Relaxed point defects in SrLa2Al2O7 (I4/mmm)

Each is one defect in a periodic cell, named by the atoms that it adds and removes. Nearby atoms may have rearranged, and its site needn't be the most stable one. Unless it was free, the lattice is the bulk crystal's, which may come from another functional.

One O vacancy (Al18La18O62Sr9, charge +2), relaxed in r2SCAN:
107
Lattice="11.2533 0 0 0 11.2533 0 5.6267 5.6267 10.2912" pbc="T T T"
Sr 1.926 1.926 0
Sr 9.328 1.924 -0.001
Sr 1.866 5.626 -0.001
O 7.494 7.493 -0.001
Sr 1.925 9.327 -0.001
Sr 9.326 9.327 -0.001
Al 11.253 3.746 1.834
Al 3.757 3.757 1.836
Al 7.495 3.757 1.836
Al 3.756 7.495 1.837
Al 7.494 7.495 1.837
Al 11.252 7.505 1.835
Al 3.745 11.253 1.834
Al 7.505 11.253 1.835
O 11.252 1.831 1.959
O 3.75 1.878 2.036
O 7.502 1.878 2.035
O 1.877 3.75 2.037
O 9.374 3.75 2.035
O 1.877 7.502 2.036
O 9.374 7.502 2.036
O 3.75 9.375 2.036
O 7.501 9.375 2.036
O 11.252 9.421 1.959
O 1.829 11.252 1.957
O 9.42 11.253 1.959
O 5.626 3.756 2.06
O 3.754 5.626 2.06
O 7.497 5.626 2.06
O 11.252 5.626 2.057
O 5.625 7.497 2.06
O 5.625 11.253 2.057
Al 11.252 11.252 2.222
La 5.626 5.626 3.704
La 9.378 5.624 3.706
La 13.127 5.626 3.705
La 9.333 9.336 3.712
La 13.169 9.334 3.71
La 5.627 9.377 3.704
La 5.626 13.128 3.704
La 9.335 13.17 3.71
La 13.171 13.167 3.71
O 3.735 3.737 4.14
O 7.515 3.736 4.14
O 11.253 3.711 4.107
O 3.735 7.516 4.14
O 7.515 7.515 4.141
O 11.252 7.541 4.106
O 3.711 11.252 4.106
O 7.538 11.255 4.105
O 11.253 11.253 4.069
O 9.364 9.363 6.148
O 13.142 9.362 6.147
O 9.364 13.141 6.147
O 13.141 13.141 6.148
O 5.626 5.625 6.218
O 9.339 5.625 6.183
O 13.168 5.625 6.182
O 5.625 9.337 6.183
O 5.625 13.166 6.181
La 3.71 3.711 6.577
La 7.543 3.711 6.576
La 11.25 3.754 6.586
La 3.71 7.541 6.577
La 7.543 7.542 6.577
La 11.253 7.5 6.584
La 3.751 11.252 6.585
La 7.498 11.252 6.583
La 11.25 11.252 6.586
Al 5.626 5.626 8.064
O 11.253 5.626 8.231
O 11.253 9.381 8.227
O 5.626 11.253 8.231
O 9.381 11.253 8.228
O 13.123 11.253 8.226
O 11.253 13.123 8.227
O 7.457 5.626 8.331
O 15.048 5.625 8.331
O 5.627 7.457 8.331
O 9.376 7.504 8.252
O 13.13 7.504 8.253
O 7.504 9.376 8.252
O 15.001 9.376 8.253
O 7.504 13.128 8.252
O 15.001 13.129 8.252
O 5.626 15.048 8.33
O 9.376 15.001 8.253
O 13.129 15.001 8.252
Al 9.373 5.626 8.454
Al 13.133 5.626 8.454
Al 5.626 9.373 8.454
Al 9.384 9.384 8.451
Al 13.122 9.384 8.452
Al 5.626 13.133 8.454
Al 9.383 13.122 8.452
Al 13.122 13.122 8.453
O 9.39 5.626 10.29
O 13.114 5.626 10.29
Sr 11.252 7.493 10.29
O 5.626 9.39 10.29
O 9.385 9.386 10.289
O 13.12 9.386 10.29
Sr 11.252 11.253 10.289
Sr 15.013 11.253 10.288
O 5.625 13.115 10.29
O 9.385 13.12 10.29
Sr 11.252 15.013 10.289

One O vacancy (Al18La18O62Sr9), relaxed in r2SCAN:
107
Lattice="11.2533 0 0 0 11.2533 0 5.6267 5.6267 10.2912" pbc="T T T"
O 3.744 0.001 0.001
O 7.508 0 0.001
Sr 1.876 1.877 -0.001
O 11.252 3.744 0.002
O 3.749 3.75 -0.001
Sr 1.871 5.626 -0.001
Sr 5.627 5.626 0.004
O 7.502 7.502 0
O 11.252 7.508 0.002
Al 3.751 3.752 1.837
Al 7.499 3.753 1.834
Al 11.253 3.752 1.843
Al 3.752 7.5 1.834
Al 7.499 7.501 1.837
Al 11.253 7.501 1.843
Al 3.752 11.253 1.841
Al 7.499 11.253 1.841
Al 11.252 11.253 1.815
O 3.754 1.875 2.036
O 7.497 1.876 2.036
O 1.875 3.754 2.036
O 5.626 3.753 2.041
O 9.375 3.754 2.036
O 3.753 5.626 2.04
O 7.499 5.626 2.04
O 11.252 5.626 2.036
O 1.876 7.498 2.034
O 5.625 7.499 2.041
O 9.376 7.498 2.036
O 3.754 9.376 2.035
O 7.497 9.377 2.036
O 5.626 11.253 2.035
O 11.253 1.872 2.057
O 11.252 9.381 2.056
O 1.872 11.252 2.056
O 9.38 11.254 2.057
La 5.627 5.627 3.714
La 9.378 5.625 3.709
La 13.127 5.628 3.707
La 5.625 9.378 3.708
La 9.356 9.356 3.704
La 13.15 9.354 3.702
La 5.624 13.126 3.71
La 9.358 13.15 3.704
La 13.15 13.146 3.705
O 3.751 3.755 4.132
O 7.497 3.752 4.136
O 11.254 3.767 4.128
O 3.752 7.5 4.138
O 7.498 7.501 4.131
O 11.253 7.486 4.128
O 3.767 11.251 4.129
O 7.483 11.255 4.129
O 5.624 5.626 6.165
O 9.38 5.626 6.16
O 13.128 5.623 6.159
O 5.628 9.377 6.161
O 9.376 9.376 6.174
O 13.128 9.379 6.177
O 5.626 13.127 6.161
O 9.375 13.13 6.177
O 13.131 13.128 6.173
La 3.749 3.748 6.584
La 11.251 3.748 6.583
La 7.502 3.753 6.582
La 3.749 7.503 6.583
La 7.503 7.505 6.583
La 11.254 7.505 6.581
La 3.748 11.253 6.582
La 7.504 11.255 6.582
La 11.252 11.253 6.654
O 7.501 5.627 8.248
O 11.253 5.626 8.249
O 15.004 5.626 8.247
O 5.626 7.502 8.247
O 5.626 11.253 8.248
O 5.626 15.004 8.249
O 9.377 7.5 8.251
O 13.129 7.5 8.251
O 7.5 9.377 8.252
O 11.252 9.374 8.26
O 15.006 9.377 8.251
O 9.373 11.253 8.26
O 13.132 11.254 8.26
O 7.499 13.129 8.252
O 11.253 13.132 8.259
O 15.006 13.128 8.252
O 9.376 15.007 8.252
O 13.129 15.006 8.252
Al 5.626 5.626 8.443
Al 9.378 5.627 8.449
Al 13.128 5.626 8.449
Al 13.134 9.372 8.449
Al 9.371 13.135 8.449
Al 5.626 9.378 8.451
Al 9.372 9.372 8.451
Al 5.626 13.128 8.451
Al 13.134 13.135 8.452
O 5.625 5.626 10.284
Sr 11.253 7.499 10.288
Sr 15.003 7.504 10.289
O 13.129 9.377 10.289
Sr 15.007 11.253 10.289
O 9.377 13.128 10.289
Sr 7.503 15.002 10.29
Sr 11.253 15.007 10.288
Sr 15.002 15.002 10.29

One O vacancy (Al18La18O62Sr9, charge +1, atomic moments summing to 0.3 μB), relaxed in r2SCAN:
107
Lattice="11.2533 0 0 0 11.2533 0 5.6267 5.6267 10.2912" pbc="T T T"
O 0.002 3.717 0.001
Sr 5.629 5.624 0.008
O 0.001 7.53 0.001
O 3.721 11.251 0
O 7.536 11.251 0.001
Al 11.255 11.251 1.738
Al 11.255 3.744 1.844
Al 3.757 3.753 1.826
Al 7.499 3.753 1.826
Al 3.758 7.494 1.825
Al 7.499 7.495 1.828
Al 11.255 7.503 1.844
Al 3.749 11.251 1.844
Al 7.508 11.251 1.845
O 3.751 1.873 2.025
O 7.505 1.874 2.025
O 1.878 3.747 2.025
O 5.628 3.749 2.042
O 9.378 3.748 2.025
O 3.754 5.624 2.042
O 7.503 5.624 2.042
O 11.254 5.624 2.021
O 1.878 7.5 2.024
O 5.628 7.498 2.043
O 9.379 7.5 2.026
O 3.751 9.374 2.023
O 7.505 9.375 2.026
O 5.628 11.251 2.019
O 11.255 1.842 2.096
O 11.256 9.406 2.095
O 1.846 11.25 2.095
O 9.411 11.251 2.096
La 5.629 5.622 3.701
La 9.386 5.622 3.702
La 13.124 5.624 3.701
La 9.328 9.322 3.69
La 13.187 9.32 3.688
La 5.627 9.385 3.7
La 5.628 13.116 3.701
La 9.326 13.18 3.689
La 13.185 13.178 3.691
O 3.737 3.734 4.124
O 7.517 3.733 4.127
O 11.255 3.762 4.108
O 3.738 7.514 4.127
O 7.518 7.515 4.124
O 11.256 7.485 4.107
O 3.765 11.251 4.107
O 7.491 11.252 4.107
O 9.398 9.392 6.135
O 13.111 9.395 6.136
O 9.399 13.106 6.135
O 13.113 13.106 6.134
O 5.628 5.622 6.155
O 9.394 5.624 6.152
O 13.118 5.622 6.151
O 5.63 9.387 6.151
O 5.628 13.113 6.152
La 3.75 3.746 6.577
La 7.506 3.746 6.576
La 11.255 3.75 6.575
La 3.749 7.502 6.576
La 7.507 7.501 6.576
La 11.256 7.499 6.572
La 3.754 11.25 6.572
La 7.5 11.251 6.571
La 11.253 11.249 6.671
O 7.506 5.624 8.227
O 15.005 5.624 8.227
O 5.629 7.501 8.226
O 9.381 7.503 8.241
O 13.13 7.503 8.241
O 7.507 9.375 8.24
O 15.003 9.376 8.241
O 9.382 11.25 8.249
O 13.127 11.251 8.25
O 7.507 13.125 8.24
O 11.256 13.122 8.249
O 15.003 13.125 8.241
O 5.629 15 8.227
O 9.38 14.998 8.241
O 13.131 14.998 8.241
O 11.256 5.624 8.262
O 11.255 9.378 8.251
O 5.628 11.251 8.261
Al 5.629 5.624 8.406
Al 9.38 5.624 8.444
Al 13.132 5.624 8.444
Al 5.628 9.375 8.443
Al 5.628 13.126 8.445
Al 9.377 9.373 8.453
Al 13.133 9.373 8.452
Al 9.378 13.128 8.452
Al 13.133 13.129 8.455
O 5.629 5.624 10.25
Sr 7.515 7.51 10.264
Sr 11.255 7.489 10.287
Sr 14.995 7.511 10.264
O 9.381 9.377 10.285
O 13.129 9.377 10.285
Sr 7.493 11.251 10.286
Sr 15.017 11.251 10.287
O 9.382 13.123 10.285
O 13.129 13.124 10.287
Sr 7.516 14.99 10.263
Sr 11.255 15.012 10.286
Sr 14.995 14.99 10.266
